Relaxed structures: amorphous SiO2/HfO2 with an oxide layer of 75% Ta and 25% W

Each slab has the added oxide between SiO2 below and HfO2 above. Learned potentials melted, quenched and relaxed it. DFT then relaxed only its middle, for up to 12 steps.

A slab (Hf24O117Si24Ta6W2), relaxed in r2SCAN:
173
Lattice="10.5 0 0 0 10.5 0 0 0 30" pbc="T T F"
O 7.251 0.693 5.378
O 0.292 7.362 5.409
O 4.544 0.043 5.461
O 1.915 9.595 5.533
O 9.718 9.804 5.494
O 3.735 7.748 5.603
O 0.119 4.393 5.826
O 5.562 2.706 5.851
Si 5.759 1.071 6.015
Si 0.486 8.895 5.978
Si 3.477 9.357 5.984
Si 8.717 0.44 6.11
O 9.642 1.796 6.108
O 4.323 5.068 6.108
Si 0.344 5.976 6.305
Si 3.5 6.407 6.565
Si 5.507 4.121 6.723
Si 10.071 3.192 6.82
O 1.92 6.02 6.783
O 6.832 5.11 6.855
O 9.479 6.137 7.235
O 5.866 0.78 7.611
O 8.721 3.647 7.585
O 0.529 8.757 7.612
O 3.595 9.379 7.612
O 8.28 10.356 7.581
Si 8.234 5.179 7.722
O 0.654 3.058 8.037
O 4.152 6.838 7.992
O 6.113 8.684 7.997
O 5.189 3.599 8.231
Si 6.819 10.139 8.264
Si 4.563 8.34 8.416
O 0.574 0.648 8.608
Si 0.458 9.596 8.984
Si 0.513 2.104 9.324
O 8.081 5.715 9.256
Si 5.455 3.001 9.698
O 1.651 8.89 9.834
O 7.051 10.336 9.83
O 4.36 1.834 10.021
O 6.98 2.519 10.011
O 4.532 8.451 10.03
O 9.632 9.521 9.953
O 9.618 2.295 10.121
O 1.761 2.405 10.292
O 7.547 8.068 10.465
O 5.173 4.274 10.626
Si 8.166 6.591 10.634
Si 8.2 9.604 10.786
Si 3.057 1.728 10.977
Si 8.247 2.18 10.97
O 2.623 0.208 11.339
O 9.624 6.864 11.381
Si 1.98 9.241 11.366
Si 4.625 7.966 11.556
O 8.234 0.685 11.697
O 7.263 5.735 11.655
Si 5.777 5.13 11.83
O 4.783 6.399 11.831
O 3.052 8.243 12.108
O 8.277 3.196 12.236
O 0.669 9.024 12.253
O 3.428 2.427 12.378
Si 9.915 8.017 12.509
O 8.629 9.062 12.473
O 5.369 8.845 12.675
O 5.907 4.103 13.082
Si 7.327 3.438 13.549
Si 3.235 1.822 13.865
Hf 8.274 0.212 13.957
O 3.652 0.256 13.951
O 10.127 7.45 13.99
Hf 3.926 8.885 14.133
O 7.192 1.956 14.248
O 1.699 1.931 14.283
O 10.01 0.534 14.647
O 7.93 4.559 14.556
O 4.829 6.856 14.585
O 4.254 2.572 14.873
O 2.222 8.031 14.895
O 7.736 9.444 15.363
O 0.857 5.391 15.469
Ta 0.671 7.297 15.594
Ta 0.874 1.273 15.931
O 4.656 8.906 16.095
O 9.05 6.715 16.32
W 4.874 7.135 16.308
Ta 5.312 2.441 16.421
Ta 8.017 5.061 16.403
O 1.44 3.059 16.545
O 9.531 4.044 16.528
O 6.305 3.976 16.581
O 0.004 8.813 16.582
O 2.275 0.47 16.782
O 3.52 6.149 16.838
O 6.553 6.607 16.791
O 6.446 1.08 16.97
Hf 8.608 8.683 16.963
W 0.759 4.594 17.209
O 10.053 1.245 17.302
O 1.212 6.503 17.64
O 4.116 2.3 17.799
O 2.188 4.417 18.533
O 7.867 4.973 18.467
O 4.831 7.527 18.593
O 7.904 7.719 18.624
O 8.442 10.118 18.659
Hf 2.926 0.87 18.84
O 10.291 4.13 18.752
Hf 3.104 6.202 18.88
O 1.125 10.141 18.926
O 4.803 10.356 18.857
Hf 6.695 0.876 18.974
O 4.829 4.992 18.983
O 1.272 2.038 19.119
Ta 10.062 1.127 19.243
O 8.318 2.126 19.16
Hf 6.493 6.338 19.166
O 5.969 2.45 20.027
O 2.832 7.791 20.1
Hf 8.601 3.946 20.182
Hf 1.246 3.728 20.313
Hf 8.302 8.796 20.349
Hf 4.732 8.953 20.277
O 3.27 2.556 20.355
Ta 4.719 3.729 20.429
O 10.028 7.821 20.357
Hf 1.152 8.876 20.416
O 10.079 2.503 20.733
O 6.447 7.72 20.663
O 6.609 10.26 20.715
O 6.66 4.974 20.785
O 3.031 5.122 20.797
O 3.062 10.285 20.751
O 9.924 10.358 20.795
O 10.129 5.071 20.891
O 1.311 3.929 22.447
O 4.811 3.927 22.445
O 8.308 3.929 22.448
O 1.312 9.18 22.444
O 4.809 9.176 22.446
O 8.308 9.179 22.443
O 1.311 1.206 22.64
O 4.81 1.203 22.64
O 8.309 1.205 22.639
O 1.309 6.454 22.638
O 4.81 6.451 22.64
O 8.309 6.454 22.639
Hf 3.059 0.089 22.931
Hf 6.559 0.088 22.93
Hf 10.06 0.091 22.927
Hf 3.059 5.338 22.928
Hf 6.559 5.338 22.931
Hf 10.059 5.34 22.931
Hf 1.311 2.674 24.031
Hf 4.811 2.673 24.029
Hf 8.31 2.674 24.03
Hf 1.311 7.924 24.027
Hf 4.81 7.922 24.029
Hf 8.31 7.924 24.027
O 3.061 3.965 24.402
O 6.557 3.965 24.403
O 10.06 3.968 24.404
O 3.059 9.215 24.403
O 6.56 9.215 24.402
O 10.059 9.217 24.396
O 3.06 1.524 24.457
O 6.561 1.524 24.456
O 10.06 1.526 24.455
O 3.059 6.774 24.453
O 6.56 6.774 24.456
O 10.06 6.777 24.455

A slab (Hf24O117Si24Ta6W2), relaxed in r2SCAN:
173
Lattice="10.5 0 0 0 10.5 0 0 0 30" pbc="T T F"
O 6.674 5.241 5.208
O 9.338 4.465 5.349
O 8.583 6.984 5.438
O 5.724 2.921 5.452
O 5.652 0.36 5.582
O 0.932 2.723 5.725
O 3.814 4.537 5.663
O 0.122 8.522 5.68
O 7.84 9.416 5.676
Si 8.158 5.497 5.838
O 5.369 8.294 5.828
O 1.144 0.239 5.923
Si 5.435 4.437 5.907
O 3.397 1.702 6.016
O 3.029 6.829 6.045
Si 9.041 8.372 6.094
Si 5.002 1.686 6.198
Si 6.322 9.556 6.242
Si 0.051 3.935 6.303
Si 1.845 1.586 6.425
O 1.177 5.092 6.525
Si 1.333 9.261 6.527
Si 2.759 5.348 6.626
O 2.973 9.179 6.569
Si 4.019 7.942 6.66
O 5.596 4.886 7.469
O 8.157 5.403 7.465
O 5.412 1.902 7.744
O 9.838 3.473 7.697
O 8.956 8.503 7.716
O 6.14 9.698 7.86
O 1.737 1.59 8.045
O 4.577 7.365 8.097
O 0.969 8.95 8.083
O 3.217 5.222 8.209
Si 8.679 4.283 8.516
Si 4.744 5.787 8.522
Si 9.995 9.21 8.728
O 9.903 0.354 8.778
O 7.448 3.324 8.974
Si 6.143 2.378 9.119
Si 0.832 1.068 9.289
Si 5.836 10.162 9.352
O 4.239 10.463 9.41
O 6.672 0.988 9.751
O 9.335 4.966 9.809
O 5.007 2.992 10.091
O 4.823 5.494 10.103
O 1.763 0.058 10.224
O 0.49 2.356 10.201
O 9.793 8.68 10.206
O 6.204 9.052 10.456
Si 3.303 10.322 10.716
O 2.562 3.914 10.83
Si 4.197 4.157 10.862
Si 1.235 3.143 11.4
Si 9.564 5.262 11.369
O 3.773 8.888 11.411
O 10.44 6.596 11.564
Si 9.899 8.118 11.703
O 3.724 0.994 11.78
Si 5.356 8.599 11.766
O 0.03 4.108 12.035
O 5.889 7.077 12.014
O 8.095 5.436 12.065
O 8.393 8.022 12.314
O 4.509 4.253 12.451
O 1.574 2.114 12.592
Si 7.362 6.789 12.628
O 0.383 8.977 12.628
Si 2.876 1.29 13.143
O 5.783 9.419 13.103
O 2.521 10.351 13.745
O 1.931 4.369 14.039
O 7.161 6.804 14.237
O 3.563 2.187 14.312
Ta 3.897 4.363 14.266
O 9.659 2.604 14.352
Ta 0.966 9.392 14.432
O 7.949 0.282 14.485
Ta 0.156 4.157 14.621
O 9.644 5.706 14.56
O 3.788 6.153 14.64
Ta 6.208 9.662 14.945
O 0.43 0.547 15.133
O 9.939 8.355 15.088
O 5.599 4.139 15.227
O 5.484 0.734 15.458
W 9.107 1.118 15.543
Ta 8.574 7.146 15.502
O 2.044 8.397 15.531
O 4.859 8.724 15.734
O 7.467 8.708 16.209
O 3.479 3.811 16.277
Hf 3.546 7.339 16.289
O 0.489 3.939 16.412
Hf 3.979 1.663 16.484
O 8.259 2.26 16.608
O 9.27 10.365 16.824
O 5.301 6.241 16.857
W 5.382 4.49 17.089
O 8.506 6.291 17.075
O 2.406 6.07 17.38
O 5.43 2.489 17.46
Hf 1.967 4.117 17.743
O 3.816 0.163 17.832
O 6.991 4.348 17.839
O 2.511 2.196 17.971
O 6.437 0.263 18.286
O 3.874 7.979 18.342
Hf 8.075 9.478 18.293
Hf 7.29 2.183 18.557
O 4.207 4.567 18.656
Ta 4.948 9.499 18.905
O 9.142 7.87 18.991
O 6.512 8.4 19.047
O 8.746 0.788 19.125
O 9.199 4.182 19.081
Hf 8.156 5.869 19.125
O 1.491 4.933 19.511
Hf 2.899 6.495 19.457
Hf 2.746 1.229 19.797
O 1.272 10.409 20.018
O 6.424 2.76 20.129
O 6.584 5.544 20.174
O 1.614 7.688 20.172
O 1.055 2.415 20.256
O 4.132 10.095 20.434
Hf 10.142 0.873 20.633
Hf 10.436 4.079 20.633
Hf 5.149 4.211 20.646
Hf 10.284 7.92 20.663
O 3.74 2.6 20.948
O 9.431 6.063 20.923
O 3.846 5.869 21.043
O 9.255 9.57 21.119
O 9.175 2.593 21.171
O 5.129 0.796 22.738
O 10.38 0.805 22.742
O 5.123 4.299 22.733
O 10.374 4.313 22.739
O 5.13 7.795 22.741
O 10.382 7.819 22.75
O 2.599 0.803 22.934
O 7.849 0.803 22.938
O 2.594 4.302 22.926
O 7.846 4.309 22.933
O 2.6 7.805 22.937
O 7.852 7.808 22.945
Hf 3.71 2.553 23.215
Hf 8.959 2.558 23.219
Hf 3.714 6.052 23.216
Hf 8.964 6.058 23.229
Hf 3.715 9.553 23.221
Hf 8.968 9.558 23.233
Hf 1.126 0.806 24.327
Hf 6.375 0.801 24.326
Hf 1.126 4.306 24.322
Hf 6.372 4.302 24.321
Hf 1.132 7.808 24.332
Hf 6.377 7.8 24.329
O 2.269 2.557 24.744
O 5.074 2.553 24.691
O 7.517 2.554 24.744
O 10.325 2.565 24.693
O 5.079 6.045 24.694
O 2.276 6.052 24.744
O 10.333 6.062 24.702
O 5.08 9.549 24.699
O 2.275 9.558 24.75
O 10.331 9.565 24.713
O 7.521 6.05 24.753
O 7.521 9.554 24.755

A slab (Hf24O117Si24Ta6W2), relaxed in r2SCAN:
173
Lattice="10.5 0 0 0 10.5 0 0 0 30" pbc="T T F"
O 9.456 5.36 5.322
O 6.75 5.894 5.344
O 4.896 7.964 5.318
O 4.37 0.25 5.618
O 0.571 7.324 5.618
O 1.628 4.806 5.704
O 2.514 9.02 5.72
O 4.18 5.397 5.776
Si 5.356 6.507 5.937
Si 4.083 9.208 6.042
O 6.089 2.103 6.085
O 3.513 2.834 6.063
Si 8.049 5.33 6.149
Si 0.357 5.767 6.057
O 0.042 10.028 6.072
Si 1.043 8.726 6.279
Si 4.574 1.642 6.436
Si 3.06 4.377 6.377
O 7.927 3.803 6.657
O 8.487 1.21 6.854
Si 7.349 2.369 7.066
Si 9.803 0.37 7.276
O 8.207 6.273 7.469
O 5.62 6.753 7.52
O 4.476 9.098 7.623
O 0.142 5.611 7.678
O 1.114 8.47 7.871
O 4.504 1.344 8.041
O 0.369 1.413 7.981
O 2.906 4.525 8
O 9.441 9.755 8.405
Si 4.758 7.742 8.457
O 6.78 2.412 8.602
Si 9.351 6.058 8.583
O 3.315 7.041 8.623
Si 0.017 8.71 9.029
Si 5.543 1.649 9.322
Si 2.732 5.601 9.263
O 9.552 7.451 9.343
Si 0.445 1.682 9.565
O 9.146 4.891 9.639
O 5.487 8.255 9.83
O 1.192 5.617 9.929
O 1.85 1.023 10.046
O 0.627 3.203 9.957
O 9.495 1.193 10.119
O 6.62 0.762 10.274
O 4.414 2.304 10.323
O 0.928 8.738 10.372
Si 0.009 4.58 10.482
O 3.545 5.356 10.683
O 4.085 10.395 10.694
Si 3.245 1.261 10.842
Si 8.114 0.957 10.947
Si 4.76 8.986 11.094
O 3.481 8.047 11.335
Si 1.876 8.187 11.566
O 8.383 10.016 11.667
O 8.11 2.206 11.998
O 9.79 4.438 11.951
O 7.478 7.174 12.117
O 1.891 4.124 12.217
Si 2.818 5.47 12.177
O 1.706 6.704 12.231
O 2.795 1.675 12.351
O 5.642 9.233 12.461
O 1.747 9.456 12.553
Si 9.257 3.113 12.747
O 0.135 2.206 12.791
W 8.259 8.536 12.79
Si 1.675 2.694 12.922
O 9.844 8.009 13.162
O 3.737 5.445 13.514
Si 2.046 9.544 14.104
O 8.629 3.481 14.195
Ta 5.413 9.068 14.427
O 7.514 9.052 14.443
O 3.629 9.695 14.414
O 1.931 2.942 14.496
O 5.08 7.331 14.537
O 1.233 0.303 14.661
O 1.454 8.103 14.677
O 6.115 4.393 14.905
Ta 4.698 5.507 15.303
O 7.707 1.272 15.504
O 0.632 5.222 15.543
Ta 7.417 3.148 15.715
W 0.834 6.965 15.952
Ta 1.604 3.519 16.205
O 3.259 4.57 16.174
O 5.938 9.71 16.186
O 10.452 2.376 16.422
Ta 0.971 0.424 16.542
O 9.656 10.159 16.486
Ta 7.776 10.227 16.629
O 9.822 7.471 16.7
O 5.907 2.565 16.752
O 5.464 6.358 16.795
O 2.403 1.904 16.904
O 2.277 7.001 16.925
O 2.048 9.615 17.001
O 8.312 3.62 17.28
O 7.706 0.992 18.238
O 7.817 8.94 18.165
Hf 9.576 2.437 18.385
O 0.94 3.593 18.353
O 0.61 0.961 18.577
Hf 5.665 2.145 18.644
O 0.548 6.208 18.65
O 4.129 8.568 18.589
O 4.102 0.849 18.724
O 4.054 3.357 18.69
O 7.639 6.346 18.677
Hf 5.681 7.245 18.659
O 3.983 6.115 18.824
O 0.58 8.671 18.801
Hf 9.386 7.527 18.891
Hf 2.452 2.184 19.039
Hf 2.355 7.563 18.994
O 6.185 3.696 19.871
O 9.32 3.776 19.857
Hf 0.667 4.883 20.101
O 6.052 8.885 20.122
Hf 4.257 9.936 20.124
Hf 7.661 10.173 20.057
Hf 4.16 4.747 20.17
Hf 7.668 5.018 20.162
Hf 0.565 10.11 20.186
O 9.237 8.938 20.396
O 2.426 9.012 20.425
O 5.981 0.96 20.496
O 9.347 1.021 20.459
O 2.346 3.703 20.461
O 2.265 0.984 20.628
O 5.854 6.165 20.561
O 9.4 6.239 20.61
O 2.274 6.253 20.618
O 0.616 5.086 22.244
O 4.122 5.086 22.246
O 7.616 5.083 22.247
O 0.616 10.335 22.244
O 4.125 10.335 22.245
O 7.616 10.334 22.248
O 0.615 2.359 22.436
O 4.118 2.36 22.438
O 7.615 2.358 22.444
O 0.617 7.61 22.436
O 4.12 7.61 22.439
O 7.618 7.609 22.442
Hf 2.367 1.246 22.727
Hf 5.866 1.243 22.733
Hf 9.365 1.244 22.73
Hf 2.368 6.496 22.728
Hf 5.869 6.493 22.732
Hf 9.366 6.495 22.729
Hf 0.617 3.83 23.826
Hf 4.117 3.83 23.828
Hf 7.616 3.829 23.831
Hf 0.619 9.08 23.826
Hf 4.121 9.08 23.828
Hf 7.619 9.079 23.831
O 2.366 5.122 24.197
O 5.867 5.12 24.205
O 9.365 5.122 24.202
O 2.369 10.372 24.196
O 5.868 10.37 24.206
O 9.367 10.372 24.203
O 2.365 2.682 24.252
O 5.864 2.679 24.258
O 9.367 2.681 24.255
O 2.368 7.932 24.253
O 5.869 7.929 24.257
O 9.37 7.931 24.254

A slab (Hf24O117Si24Ta6W2), relaxed in r2SCAN:
173
Lattice="10.5 0 0 0 10.5 0 0 0 30" pbc="T T F"
O 3.771 7.743 5.26
O 9.585 5.311 5.363
O 9.933 0.17 5.538
O 9.465 2.635 5.486
O 1.26 6.575 5.537
O 5.697 9.625 5.54
O 1.648 9.165 5.637
O 7.476 1.032 5.9
O 9.752 8.157 5.916
O 6.062 6.858 6.031
Si 2.315 7.725 5.956
Si 5.131 8.196 6.046
Si 10.224 6.617 6.101
O 4.958 1.707 6.237
Si 9.016 1.282 6.254
Si 9.757 3.975 6.291
Si 0.182 9.459 6.253
Si 6.038 0.501 6.363
O 5.662 4.224 6.605
O 0.708 3.971 7.008
Si 4.71 3.021 7.175
O 3.136 3.356 7.203
Si 5.891 5.716 7.205
O 8.655 4.036 7.48
O 2.402 7.455 7.566
O 4.741 8.423 7.617
O 9.818 6.382 7.673
O 7.956 8.747 7.687
O 0.458 9.829 7.829
O 6.136 0.165 7.923
O 9.345 1.273 7.875
Si 1.774 3.389 8.073
O 4.539 5.926 8.096
O 7.151 5.95 8.194
Si 8.667 5.42 8.314
Si 3.788 7.325 8.373
O 1.317 1.88 8.504
Si 0.189 0.711 8.663
O 5.104 2.772 8.719
Si 7.135 9.507 8.724
O 1.736 4.467 9.289
O 3.586 8.05 9.816
O 6.109 8.671 9.759
O 8.946 5.131 9.851
O 4.693 0.296 10.12
Si 5.067 1.895 10.096
O 8.143 9.98 10.081
O 0.153 0.641 10.304
Si 4.703 9.12 10.359
O 6.599 2.664 10.798
Si 1.371 4.549 10.851
Si 9.25 5.994 11.155
O 8.871 7.537 11.177
O 4.189 2.435 11.334
O 0.841 3.097 11.263
O 0.3 5.652 11.447
Si 8.378 9.105 11.416
O 2.768 4.975 11.522
Si 0.628 1.533 11.577
O 4.531 8.823 11.965
W 6.766 3.925 12.089
O 8.124 5.151 12.132
O 2.051 0.961 12.181
O 7.047 9.072 12.32
O 5.247 4.865 12.387
O 9.41 9.667 12.559
O 10.008 1.598 12.759
Si 3.604 4.81 12.853
O 5.239 0.497 12.994
Si 5.647 9.419 12.973
Ta 3.616 1.526 13.084
O 7.032 3.104 13.567
O 3.367 3.378 13.566
Si 9.45 0.36 13.664
O 3.338 6.082 13.772
O 8.022 0.778 14.383
O 5.776 8.731 14.448
O 3.006 0.703 14.684
O 10.498 0.026 14.845
O 2.514 8.458 14.903
O 5.192 1.971 15.147
Si 2.905 6.926 15.095
Ta 7.062 2.005 15.549
O 1.681 6.138 15.832
Hf 1.659 10.034 15.802
O 4.259 6.807 16.017
O 9.237 5.973 16.127
Ta 6.611 8.233 16.086
O 8.763 2.846 16.152
O 3.719 4.012 16.182
O 1.62 2.016 16.252
O 6.531 3.924 16.317
O 8.236 9.03 16.426
Hf 3.64 2.021 16.485
O 6.736 6.428 16.643
Ta 5.04 5.17 16.698
O 0.458 8.384 16.715
O 6.706 1.047 17.076
Ta 0.299 6.388 17.101
O 3.338 10.298 17.244
Hf 10.467 2.284 17.259
Hf 8.261 4.669 17.314
O 5.569 9.048 17.291
O 0.789 0.105 17.681
O 10.324 4.361 17.65
Ta 9.641 9.347 17.892
O 9.11 0.755 18.07
O 4.34 2.251 18.337
O 9.354 7.431 18.328
O 4.801 5.16 18.462
W 4.168 9.371 18.658
O 7.989 2.885 18.772
O 1.297 6.478 18.75
O 1.159 2.41 18.9
Hf 7.272 0.836 18.992
O 4.416 7.655 19.035
O 7.925 5.475 19.193
O 7.93 9.341 19.244
O 5.298 10.401 19.516
O 0.058 9.326 19.714
O 2.609 9.398 19.732
Hf 1.204 0.56 19.798
Hf 8.186 7.399 20.061
Hf 4.494 2.701 20.267
Hf 4.623 5.929 20.31
Hf 1.224 7.697 20.299
O 3.13 4.204 20.433
Hf 7.866 3.781 20.512
Hf 1.101 3.511 20.58
O 5.85 4.259 20.595
O 6.564 1.797 20.69
O 9.85 4.242 20.709
O 2.794 1.533 20.812
O 6.391 6.854 20.849
O 10.333 1.509 20.863
O 2.886 6.778 20.943
O 9.936 6.945 20.907
O 1.17 2.83 22.495
O 4.676 2.83 22.489
O 8.174 2.831 22.492
O 1.175 8.081 22.506
O 4.677 8.082 22.506
O 8.178 8.084 22.507
O 1.174 0.304 22.693
O 4.675 0.302 22.692
O 8.175 0.303 22.7
O 1.176 5.555 22.693
O 4.676 5.556 22.689
O 8.175 5.558 22.694
Hf 2.925 1.42 22.976
Hf 6.425 1.418 22.977
Hf 9.924 1.421 22.981
Hf 2.926 6.672 22.986
Hf 6.425 6.673 22.986
Hf 9.926 6.674 22.988
Hf 1.175 4.084 24.079
Hf 4.675 4.083 24.074
Hf 8.173 4.082 24.078
Hf 1.175 9.337 24.088
Hf 4.674 9.337 24.089
Hf 8.175 9.335 24.092
O 2.926 2.791 24.445
O 6.423 2.789 24.446
O 9.921 2.791 24.453
O 2.926 5.231 24.507
O 6.423 5.23 24.507
O 9.925 5.231 24.507
O 2.925 8.043 24.459
O 6.426 8.041 24.461
O 9.928 8.043 24.463
O 2.925 10.487 24.51
O 6.421 10.484 24.513
O 9.926 10.486 24.514

A slab (Hf24O117Si24Ta6W2), relaxed in r2SCAN:
173
Lattice="10.5 0 0 0 10.5 0 0 0 30" pbc="T T F"
O 0.125 0.099 5.273
O 0.422 7.996 5.331
O 2.744 9.601 5.48
O 8.546 9.056 5.577
O 8.246 1.367 5.697
Si 1.164 9.407 5.739
O 8.871 6.288 5.84
O 7.656 3.997 5.882
Si 9.131 0.048 5.98
Si 9.46 7.758 6.061
O 4.395 0.877 6.43
O 6.388 6.367 6.417
O 4.925 8.612 6.495
Si 7.702 5.45 6.616
Si 7.792 2.586 6.687
Si 3.871 9.848 6.665
O 3.899 6.18 7.137
O 3.931 3.467 7.241
Si 5.206 7.167 7.178
O 6.352 2.299 7.341
O 1.158 9.436 7.35
Si 4.771 2.083 7.473
O 9.299 10.493 7.609
O 9.624 7.905 7.696
O 8.867 2.793 7.898
Si 3.706 4.853 8.073
O 7.91 5.144 8.222
Si 10.282 9.322 8.157
O 3.472 9.816 8.253
O 5.641 7.363 8.743
O 2.251 5.004 8.772
O 4.45 1.598 8.986
Si 8.786 3.986 9.009
O 4.823 4.914 9.253
O 10.258 4.484 9.445
Si 3.782 0.228 9.579
O 10.339 9.332 9.755
Si 5.444 6.259 9.909
Si 1.289 4.561 9.965
O 7.954 3.576 10.345
O 1.89 3.146 10.406
O 4.697 9.77 10.523
O 2.562 0.677 10.554
O 0.043 1.331 10.558
O 6.713 5.813 10.784
O 4.435 7.03 10.886
Si 10.073 10.34 10.982
Si 1.5 1.78 11.118
O 1.454 5.561 11.213
Si 7.112 4.403 11.465
Si 4.59 8.504 11.524
O 8.529 10.438 11.458
O 5.816 3.595 12.036
O 0.582 9.928 12.188
O 3.18 8.485 12.314
O 5.92 8.536 12.432
O 1.339 2.085 12.725
Si 1.172 5.971 12.738
O 7.963 4.673 12.798
O 0.842 7.554 12.765
Si 8.114 0.502 12.937
O 8.28 7.248 12.9
O 6.807 1.424 12.969
O 10.297 5.339 13.253
Si 5.875 2.676 13.377
Si 7.144 8.28 13.446
W 1.785 9.051 13.397
O 2.963 0.035 13.492
O 9.342 1.342 13.541
Si 8.791 5.831 13.564
O 4.423 2.136 13.805
O 2.378 5.621 13.778
O 7.848 9.689 13.828
Ta 0.484 1.75 14.422
Si 3.524 1.066 14.594
O 6.386 3.505 14.688
O 0.742 10.138 14.749
O 2.258 8.043 14.845
O 6.578 7.736 14.853
O 8.607 5.981 15.158
O 2.243 1.78 15.278
O 10.424 3.321 15.307
Ta 3.033 6.152 15.525
O 4.306 0.119 15.659
O 4.295 4.762 15.834
O 9.905 1.071 16.257
O 4.228 7.391 16.28
Hf 7.721 7.303 16.352
O 9.401 8.512 16.43
Ta 5.928 3.968 16.47
Ta 0.115 9.867 16.657
O 1.865 5.779 16.868
Hf 4.09 9.216 16.94
O 7.836 3.265 16.987
O 5.575 2.268 17.146
Ta 9.752 3.09 17.116
O 6.802 5.695 17.184
O 6.372 8.861 17.329
O 1.946 9.344 17.294
O 0.97 2.341 17.854
O 10.168 4.698 17.93
O 5.377 4.285 18.627
O 10.284 10.074 18.569
Hf 6.895 2.206 18.715
O 4.745 10.005 18.706
O 9.071 2.078 18.819
Hf 1.522 5.541 18.855
O 7.928 7.566 18.924
O 7.379 0.178 19.047
O 2.84 3.815 19.007
O 2.776 7.363 19.002
O 5.461 7.361 19.131
W 6.529 9.007 19.208
Hf 6.753 5.687 19.301
O 2.348 0.483 19.433
O 0.318 7.115 19.363
Hf 1.498 8.992 19.41
Ta 1.603 2.346 19.57
O 7.585 3.896 19.562
O 5.341 1.996 20.116
O 0.658 4.121 20.139
Hf 9.266 0.357 20.333
Hf 4.316 3.879 20.404
Hf 4.113 0.372 20.508
Hf 9.27 3.567 20.561
Hf 4.067 7.241 20.576
Hf 9.315 7.541 20.565
O 0.186 1.787 20.754
O 5.492 9.207 20.79
O 2.854 5.593 20.909
O 5.44 5.563 20.863
O 8.423 5.698 20.906
O 8.002 9.108 20.871
O 0.06 9.207 20.859
O 2.89 9.021 20.988
O 8.083 1.93 21.089
O 3.023 2.216 21.05
O 4.033 0.329 22.654
O 9.285 0.331 22.665
O 4.033 3.836 22.659
O 9.284 3.833 22.666
O 4.032 7.329 22.656
O 9.285 7.328 22.666
O 1.503 3.833 22.846
O 1.506 0.329 22.852
O 6.757 0.331 22.855
O 6.758 3.831 22.856
O 1.503 7.327 22.852
O 6.757 7.331 22.858
Hf 2.622 2.082 23.134
Hf 7.875 2.08 23.146
Hf 2.623 5.581 23.138
Hf 7.875 5.582 23.149
Hf 2.621 9.079 23.136
Hf 7.873 9.081 23.148
Hf 0.04 0.329 24.247
Hf 5.283 0.329 24.24
Hf 0.041 3.83 24.247
Hf 5.287 3.831 24.243
Hf 0.038 7.328 24.25
Hf 5.282 7.33 24.244
O 3.99 2.082 24.608
O 9.245 2.08 24.62
O 3.989 5.589 24.617
O 9.242 5.586 24.626
O 3.99 9.082 24.609
O 9.246 9.082 24.619
O 1.187 2.083 24.663
O 6.431 2.08 24.667
O 1.187 5.576 24.67
O 6.431 5.579 24.671
O 1.188 9.077 24.669
O 6.432 9.081 24.672
